Relaxed structures from a DFT study of an ordered monolayer of the thiol C6H6S (R-SH → RS* + ½ H2, R = phenyl) on bare Ag(111)

They can include metastable forms, forms that only their symmetry keeps from distorting, and reference structures, such as a clean host or a free molecule. Many lattices were held, and may come from another functional. Learned potentials proposed many of the starting structures, and made any amorphous part.

A slab (24 Ag, 12 C, 10 H and 2 S atoms), relaxed in rev-vdW-DF2 with the first 12 atoms held:
48
Lattice="-8.6477 0 0 0 -4.9927 0 0 0 30" pbc="T T F"
Ag -5.765 -3.328 1
Ag -2.882 -3.328 1
Ag 0 -3.328 1
Ag -7.206 -0.832 1
Ag -4.324 -0.832 1
Ag -1.441 -0.832 1
Ag -7.206 -4.161 3.354
Ag -4.324 -4.161 3.354
Ag -1.441 -4.161 3.354
Ag -5.765 -1.664 3.354
Ag -2.883 -1.664 3.354
Ag 0 -1.664 3.354
Ag -7.206 -2.513 5.703
Ag -4.338 -2.503 5.744
Ag -1.427 -2.503 5.736
Ag -5.752 -0.006 5.744
Ag -2.884 -0.017 5.704
Ag -0.016 -0.006 5.735
Ag -2.875 -3.391 8.02
Ag -7.215 -0.895 8.019
Ag -5.717 -3.283 8.115
Ag -0.044 -3.303 8.107
Ag -4.374 -0.786 8.115
Ag -1.398 -0.807 8.108
S -7.191 -4.044 10.022
S -2.901 -1.545 10.022
H -4.328 -4.161 11.044
H -5.762 -1.669 11.046
C -7.217 -3.185 11.579
C -2.879 -0.689 11.581
C -3.694 -4.57 11.836
C -6.4 -2.075 11.835
H -0.016 -4.576 12.388
H -1.439 -2.084 12.393
C -8.027 -3.714 12.596
C -2.074 -1.221 12.6
C -3.706 -4.005 13.113
C -6.391 -1.509 13.112
H -4.343 -3.141 13.308
H -5.751 -0.647 13.308
C -7.997 -3.148 13.87
C -2.106 -0.657 13.875
C -2.923 -4.546 14.136
C -7.179 -2.047 14.133
H -8.626 -3.576 14.657
H -1.482 -1.087 14.663
H -2.949 -4.101 15.134
H -7.154 -1.602 15.131

A slab (24 Ag, 12 C, 10 H and 2 S atoms), relaxed in rev-vdW-DF2 with the first 12 atoms held:
48
Lattice="-1.4413 7.4891 0 -5.7651 0 0 0 0 30" pbc="T T F"
Ag -5.765 1.664 1
Ag -2.882 1.664 1
Ag -4.324 4.161 1
Ag -1.441 4.161 1
Ag -5.765 6.657 1
Ag -2.882 6.657 1
Ag -4.324 0.832 3.354
Ag -1.441 0.832 3.354
Ag -5.765 3.329 3.354
Ag -2.883 3.329 3.354
Ag -4.324 5.825 3.354
Ag -1.441 5.825 3.354
Ag -5.731 0.023 5.734
Ag -2.848 0.027 5.727
Ag -4.318 2.533 5.741
Ag -1.411 2.51 5.689
Ag -5.75 5.028 5.703
Ag -2.865 5.023 5.73
Ag -2.899 1.743 8.043
Ag -1.434 4.128 8.021
Ag -5.719 1.698 8.097
Ag -4.315 4.181 8.1
Ag -2.796 6.586 8.095
Ag -5.681 6.734 8.079
S -1.344 0.79 9.991
S -5.645 5.107 10.072
H -2.881 4.1 10.495
H -4.436 1.751 10.867
C -3.314 4.395 11.456
C -4.601 4.947 11.505
C -0.504 0.818 11.558
C -4.992 1.368 11.728
H -3.629 7.358 12.515
H -1.595 3.744 12.571
C -2.588 4.198 12.629
C -1.205 0.316 12.663
C -5.142 5.33 12.745
H -6.129 5.795 12.785
C -4.44 1.43 13.007
H -3.452 1.867 13.139
C -0.646 0.394 13.938
C -3.136 4.552 13.865
C -4.412 5.119 13.916
C -5.146 0.957 14.115
H -1.209 0.007 14.792
H -2.568 4.386 14.784
H -4.847 5.416 14.874
H -4.706 1.028 15.113

A slab (24 Ag, 12 C, 10 H and 2 S atoms), relaxed in rev-vdW-DF2 with the first 12 atoms held:
48
Lattice="-8.6477 0 0 0 -4.9927 0 0 0 30" pbc="T T F"
Ag -5.765 -3.328 1
Ag -2.882 -3.328 1
Ag 0 -3.328 1
Ag -7.206 -0.832 1
Ag -4.324 -0.832 1
Ag -1.441 -0.832 1
Ag -7.206 -4.161 3.354
Ag -4.324 -4.161 3.354
Ag -1.441 -4.161 3.354
Ag -5.765 -1.664 3.354
Ag -2.883 -1.664 3.354
Ag 0 -1.664 3.354
Ag -7.209 -2.509 5.722
Ag -4.319 -2.5 5.733
Ag -1.448 -2.504 5.731
Ag -8.643 -0.007 5.731
Ag -5.77 -0.003 5.733
Ag -2.881 -0.014 5.722
Ag -5.716 -3.356 8.075
Ag -0.062 -3.377 8.074
Ag -2.892 -3.302 8.106
Ag -4.374 -0.86 8.075
Ag -1.377 -0.882 8.073
Ag -7.197 -0.805 8.105
S -2.847 -4.989 10.011
S -7.242 -2.491 10.011
H -4.26 -2.642 11.103
H -5.835 -0.142 11.107
C -2.857 -4.217 11.613
C -7.237 -1.719 11.613
C -3.659 -3.1 11.894
C -6.437 -0.602 11.896
H -8.637 -3.173 12.396
H -1.456 -0.674 12.399
C -2.082 -4.802 12.626
C -8.012 -2.307 12.625
C -3.693 -2.589 13.192
C -6.405 -0.092 13.195
H -5.778 -4.218 13.412
H -4.321 -1.722 13.407
C -2.13 -4.283 13.92
C -7.966 -1.789 13.92
C -2.935 -3.179 14.208
C -7.163 -0.684 14.21
H -1.527 -4.753 14.703
H -8.569 -2.261 14.7
H -2.973 -2.773 15.222
H -7.127 -0.279 15.224

A slab (28 Ag, 12 C, 10 H and 2 S atoms), relaxed in rev-vdW-DF2 with the first 14 atoms held:
52
Lattice="-10.089 -2.4964 0 0 -4.9927 0 0 0 30" pbc="T T F"
Ag -7.206 -5.825 1
Ag -4.324 -5.825 1
Ag -8.648 -3.328 1
Ag -5.765 -3.328 1
Ag -2.882 -3.328 1
Ag 0 -3.328 1
Ag -1.441 -0.832 1
Ag -8.648 -6.657 3.354
Ag -7.206 -4.161 3.354
Ag -4.324 -4.161 3.354
Ag -1.441 -4.161 3.354
Ag -5.765 -1.664 3.354
Ag -2.883 -1.664 3.354
Ag 0 -1.664 3.354
Ag -8.673 -5.033 5.736
Ag -5.784 -5.007 5.707
Ag -0.041 -5.002 5.699
Ag -7.216 -2.501 5.698
Ag -4.349 -2.498 5.739
Ag -1.454 -2.492 5.749
Ag -2.91 -5.009 5.753
Ag -8.649 -3.359 7.986
Ag -5.794 -3.371 8.045
Ag -7.261 -5.849 8.095
Ag -4.325 -5.785 8.146
Ag -2.936 -3.306 8.097
Ag -0.02 -3.33 8.114
Ag -1.509 -0.853 8.13
S -0.282 -4.904 10.113
S -5.902 -6.303 10.155
H -7.673 -3.917 10.385
H -3.164 -4.865 10.762
C -1.272 -3.889 11.186
C -2.656 -4.073 11.321
C -7.321 -4.209 11.379
C -6.456 -5.302 11.52
H -9.627 -5.269 11.839
C -0.614 -2.917 11.954
C -3.374 -3.27 12.21
H -4.451 -3.424 12.304
H -8.424 -2.645 12.357
C -7.752 -3.497 12.498
C -6.043 -5.679 12.81
C -1.34 -2.127 12.844
H -5.389 -1.548 12.931
C -2.721 -2.296 12.971
H -0.822 -1.359 13.425
H -3.282 -1.66 13.659
C -7.335 -3.871 13.777
C -6.482 -4.968 13.926
H -7.673 -3.31 14.651
H -6.154 -5.279 14.921

A slab (28 Ag, 12 C, 10 H and 2 S atoms), relaxed in rev-vdW-DF2 with the first 14 atoms held:
52
Lattice="-10.089 -2.4964 0 0 -4.9927 0 0 0 30" pbc="T T F"
Ag -7.206 -5.825 1
Ag -4.324 -5.825 1
Ag -8.648 -3.328 1
Ag -5.765 -3.328 1
Ag -2.882 -3.328 1
Ag 0 -3.328 1
Ag -1.441 -0.832 1
Ag -8.648 -6.657 3.354
Ag -7.206 -4.161 3.354
Ag -4.324 -4.161 3.354
Ag -1.441 -4.161 3.354
Ag -5.765 -1.664 3.354
Ag -2.883 -1.664 3.354
Ag 0 -1.664 3.354
Ag -8.66 -4.997 5.713
Ag -5.791 -5.014 5.726
Ag -2.924 -5.004 5.697
Ag -1.46 -2.508 5.708
Ag -0.008 -0.006 5.723
Ag -7.235 -2.512 5.759
Ag -4.346 -2.512 5.751
Ag -1.48 -0.837 8.046
Ag -7.248 -5.894 8.102
Ag -4.342 -5.89 8.084
Ag -0.031 -3.351 8.078
Ag -8.773 -3.34 8.134
Ag -5.858 -3.334 8.076
Ag -2.807 -3.322 8.07
S -4.377 -4.217 9.986
S -8.014 -4.633 10.152
H -0.864 -2.173 10.604
C -9.095 -5.651 11.124
C -0.398 -2.981 11.178
H -3.147 -1.53 11.271
C -4.63 -4.979 11.574
H -7.408 -6.767 11.876
C -8.493 -6.644 11.916
C -1.174 -3.817 11.983
H -2.26 -3.7 11.991
C -3.866 -1.094 11.97
H -6.141 -3.548 12.152
C -5.557 -4.414 12.464
C -9.275 -2.466 12.733
C -0.575 -4.808 12.763
H -8.797 -3.247 13.332
C -4.022 -1.62 13.253
H -1.191 -0.47 13.384
H -3.421 -2.479 13.561
C -5.715 -4.958 13.739
C -4.948 -6.054 14.139
H -6.441 -4.514 14.425
H -5.071 -1.484 15.139

A slab (28 Ag, 12 C, 10 H and 2 S atoms), relaxed in rev-vdW-DF2 with the first 14 atoms held:
52
Lattice="-5.7651 -4.9927 0 1.4413 -7.4891 0 0 0 30" pbc="T T F"
Ag -4.324 -10.818 1
Ag -2.882 -8.321 1
Ag 0 -8.321 1
Ag -4.324 -5.825 1
Ag -1.441 -5.825 1
Ag -2.882 -3.328 1
Ag 0 -3.328 1
Ag -4.324 -9.153 3.354
Ag -1.441 -9.153 3.354
Ag -2.883 -6.657 3.354
Ag 0 -6.657 3.354
Ag -4.324 -4.161 3.354
Ag -1.441 -4.161 3.354
Ag 0 -1.664 3.354
Ag -2.93 -9.973 5.711
Ag -1.482 -7.488 5.701
Ag 1.42 -7.47 5.722
Ag -4.358 -7.448 5.738
Ag -2.923 -4.993 5.709
Ag 0.004 -4.971 5.746
Ag -1.456 -2.494 5.707
Ag -0.084 -8.311 8.024
Ag -1.469 -5.799 8.022
Ag -2.912 -3.302 8.01
Ag -2.908 -8.316 8.062
Ag -0.08 -3.26 8.121
Ag -4.384 -10.844 8.155
Ag -4.32 -5.812 8.165
H -2.537 -4.078 10.098
S -4.265 -8.578 10.157
H -1.63 -7.282 10.314
S -5.408 -4.834 10.25
C -2.998 -3.601 10.975
C -2.206 -7.029 11.211
C -4.327 -3.899 11.303
C -3.515 -7.509 11.359
H -1.2 -2.535 11.464
C -2.215 -2.783 11.787
H -0.601 -5.88 12.051
C -1.61 -6.268 12.215
C -3.385 -10.919 12.53
C -4.207 -7.236 12.551
H -5.217 -7.626 12.693
H -4.408 -11.165 12.823
C -1.286 -9.792 12.994
C -2.586 -10.14 13.369
C -2.302 -5.996 13.396
H -0.682 -9.144 13.634
C -3.599 -6.487 13.559
H -1.842 -5.385 14.177
H -2.998 -9.776 14.313
H -4.154 -6.274 14.476

A slab (16 Ag, 6 C, 5 H and 1 S atoms), relaxed in rev-vdW-DF2 with the first 8 atoms held:
28
Lattice="-5.7651 0 0 0 -4.9927 0 0 0 30" pbc="T T F"
Ag -2.882 -3.328 1
Ag 0 -3.328 1
Ag -4.324 -0.832 1
Ag -1.441 -0.832 1
Ag -4.324 -4.161 3.354
Ag -1.441 -4.161 3.354
Ag -2.883 -1.664 3.354
Ag 0 -1.664 3.354
Ag -4.332 -2.476 5.716
Ag -1.428 -2.486 5.71
Ag -2.911 -0.01 5.728
Ag -5.756 -4.965 5.751
Ag -2.849 -3.336 8.01
Ag -1.473 -0.832 8.046
Ag -0.006 -3.322 8.119
Ag -4.326 -0.795 8.155
H -0.793 -4.938 10.17
S -4.691 -2.264 10.199
C -1.065 -0.623 10.99
C -0.267 -1.747 11.252
H -2.775 -4.436 11.563
C -2.152 -0.309 11.808
C -0.525 -2.504 12.407
H -5.669 -3.374 12.632
C -2.424 -1.085 12.935
C -1.594 -2.167 13.241
H -3.279 -0.848 13.573
H -1.791 -2.779 14.125

A slab (16 Ag, 6 C, 5 H and 1 S atoms), relaxed in rev-vdW-DF2 with the first 8 atoms held:
28
Lattice="2.8826 4.9927 0 -2.8826 4.9927 0 0 0 30" pbc="T T F"
Ag 0 1.664 1
Ag -1.441 4.161 1
Ag 1.441 4.161 1
Ag 0 6.657 1
Ag 0 3.329 3.354
Ag -1.441 5.825 3.354
Ag 1.441 5.825 3.354
Ag 0 8.321 3.354
Ag -1.439 2.501 5.731
Ag 1.433 2.487 5.689
Ag -2.876 4.994 5.682
Ag -0.01 4.995 5.688
Ag 1.423 4.145 7.976
Ag -0.017 6.659 8.042
Ag -0.035 1.679 8.077
Ag -1.41 4.133 8.095
S -2.351 5.299 10.116
H 0.451 4.974 10.905
C -1.25 6.297 11.093
C 0.051 5.867 11.389
H 0.138 2.826 11.451
C 1.141 2.473 11.7
C 0.823 6.565 12.318
H 1.83 6.211 12.544
C -0.965 8.15 12.633
C 0.319 7.7 12.954
H 1.512 4.048 13.115
H 0.926 8.238 13.686

A slab (16 Ag, 6 C, 5 H and 1 S atoms), relaxed in rev-vdW-DF2 with the first 8 atoms held:
28
Lattice="-5.7651 0 0 0 -4.9927 0 0 0 30" pbc="T T F"
Ag -2.882 -3.328 1
Ag 0 -3.328 1
Ag -4.324 -0.832 1
Ag -1.441 -0.832 1
Ag -4.324 -4.161 3.354
Ag -1.441 -4.161 3.354
Ag -2.883 -1.664 3.354
Ag 0 -1.664 3.354
Ag -2.866 -4.974 5.738
Ag -0.018 -4.988 5.732
Ag -4.315 -2.491 5.711
Ag -1.445 -2.483 5.724
Ag -4.333 -0.821 8.03
Ag -2.889 -3.374 8.105
Ag -5.743 -3.324 8.064
Ag -1.377 -0.809 8.124
S -2.357 -1.962 10.122
H -5.37 -1.332 10.901
C -1.198 -2.766 11.207
C -5.699 -2.215 11.457
H -2.598 -4.337 11.72
C -1.621 -3.896 11.929
C -4.881 -2.769 12.443
H -3.904 -2.321 12.637
C -0.792 -4.446 12.906
C -5.305 -3.881 13.172
H -1.123 -0.338 13.456
H -4.658 -4.314 13.94
